Relaxed crystal structures

Cr3PtN (P-4m2), relaxed in r2SCAN:
{"group": "P-4m2", "cell": {"a": 3.926, "c": 4.015}, "sites": [["Cr", "1a", 0, 0, 0], ["Cr", "2g", 0, 0.5, 0.473], ["Pt", "1b", 0.5, 0.5, 0], ["N", "1d", 0, 0, 0.5]]}
